Relaxed structures: Ag2CuVTe4

In Ag2CuVTe4, a fraction x of the Ag atoms was replaced by Au. Every composition used one cell of 8 atoms with 2 of these sites, and the atoms and the lattice relaxed.

Ag2CuVTe4 (P-42m), relaxed in HSE06 (our DFT code):
{"group": "P-42m", "cell": {"a": 6.447, "c": 6.06}, "sites": [["Ag", "2f", 0, 0.5, 0.5], ["Cu", "1a", 0, 0, 0], ["Te", "4n", 0.2261, 0.2261, 0.7511], ["V", "1c", 0, 0, 0.5]]}

Ag2CuVTe4 (P-42m), relaxed in OFR2 (VASP):
{"group": "P-42m", "cell": {"a": 6.262, "c": 5.9}, "sites": [["Ag", "2f", 0, 0.5, 0.5], ["Cu", "1a", 0, 0, 0], ["Te", "4n", 0.2354, 0.2354, 0.7617], ["V", "1c", 0, 0, 0.5]]}

Ag2CuVTe4 (P-42m), relaxed in r2SCAN+SOC (our DFT code):
{"group": "P-42m", "cell": {"a": 6.36, "c": 5.975}, "sites": [["Ag", "2f", 0, 0.5, 0.5], ["Cu", "1a", 0, 0, 0], ["Te", "4n", 0.232, 0.232, 0.759], ["V", "1c", 0, 0, 0.5]]}

AgAuCuVTe4 (P222), relaxed in PBEsol (our DFT code):
{"group": "P222", "cell": {"a": 5.897, "b": 6.059, "c": 6.257}, "sites": [["Ag", "1d", 0, 0, 0.5], ["Au", "1c", 0, 0.5, 0], ["Cu", "1b", 0.5, 0, 0], ["Te", "4u", 0.2651, 0.2412, 0.7613], ["V", "1a", 0, 0, 0]]}

AgAuCuVTe4 (P222), relaxed in LDA (GPAW):
{"group": "P222", "cell": {"a": 5.812, "b": 5.983, "c": 6.127}, "sites": [["Ag", "1d", 0, 0, 0.5], ["Au", "1c", 0, 0.5, 0], ["Cu", "1b", 0.5, 0, 0], ["Te", "4u", 0.2677, 0.2426, 0.7579], ["V", "1a", 0, 0, 0]]}

AgAuCuVTe4 (P222), relaxed in OFR2 (VASP):
{"group": "P222", "cell": {"a": 5.924, "b": 6.074, "c": 6.298}, "sites": [["Ag", "1d", 0, 0, 0.5], ["Au", "1c", 0, 0.5, 0], ["Cu", "1b", 0.5, 0, 0], ["Te", "4u", 0.2635, 0.2398, 0.7631], ["V", "1a", 0, 0, 0]]}

AgAuCuVTe4 (P222), relaxed in r2SCAN+SOC (our DFT code):
{"group": "P222", "cell": {"a": 6.001, "b": 6.113, "c": 6.403}, "sites": [["Ag", "1d", 0, 0, 0.5], ["Au", "1c", 0, 0.5, 0], ["Cu", "1b", 0.5, 0, 0], ["Te", "4u", 0.2605, 0.2385, 0.7666], ["V", "1a", 0, 0, 0]]}

AgAuCuVTe4 (P222), relaxed in HISS (our DFT code):
{"group": "P222", "cell": {"a": 6.085, "b": 6.179, "c": 6.503}, "sites": [["Ag", "1d", 0, 0, 0.5], ["Au", "1c", 0, 0.5, 0], ["Cu", "1b", 0.5, 0, 0], ["Te", "4u", 0.2505, 0.2312, 0.7747], ["V", "1a", 0, 0, 0]]}

Au2CuVTe4 (P-42m), relaxed in PBEsol (our DFT code) (doubtful: two programs disagree under PBEsol):
{"group": "P-42m", "cell": {"a": 6.098, "c": 5.911}, "sites": [["Au", "2f", 0, 0.5, 0.5], ["Cu", "1a", 0, 0, 0], ["Te", "4n", 0.2426, 0.2426, 0.7665], ["V", "1c", 0, 0, 0.5]]}

Au2CuVTe4 (P-42m), relaxed in r2SCAN (our DFT code) (doubtful: two programs disagree under PBEsol):
{"group": "P-42m", "cell": {"a": 6.189, "c": 6.014}, "sites": [["Au", "2f", 0, 0.5, 0.5], ["Cu", "1a", 0, 0, 0], ["Te", "4n", 0.2386, 0.2386, 0.7616], ["V", "1c", 0, 0, 0.5]]}

Au2CuVTe4 (P-42m), relaxed in OFR2 (VASP):
{"group": "P-42m", "cell": {"a": 6.123, "c": 5.939}, "sites": [["Au", "2f", 0, 0.5, 0.5], ["Cu", "1a", 0, 0, 0], ["Te", "4n", 0.2411, 0.2411, 0.7647], ["V", "1c", 0, 0, 0.5]]}

Au2CuVTe4 (P-42m), relaxed in r2SCAN+SOC (our DFT code):
{"group": "P-42m", "cell": {"a": 6.163, "c": 6.015}, "sites": [["Au", "2f", 0, 0.5, 0.5], ["Cu", "1a", 0, 0, 0], ["Te", "4n", 0.2398, 0.2398, 0.7617], ["V", "1c", 0, 0, 0.5]]}

Au2CuVTe4 (P-42m), relaxed in HISS (our DFT code):
{"group": "P-42m", "cell": {"a": 6.225, "c": 6.102}, "sites": [["Au", "2f", 0, 0.5, 0.5], ["Cu", "1a", 0, 0, 0], ["Te", "4n", 0.2326, 0.2326, 0.7519], ["V", "1c", 0, 0, 0.5]]}
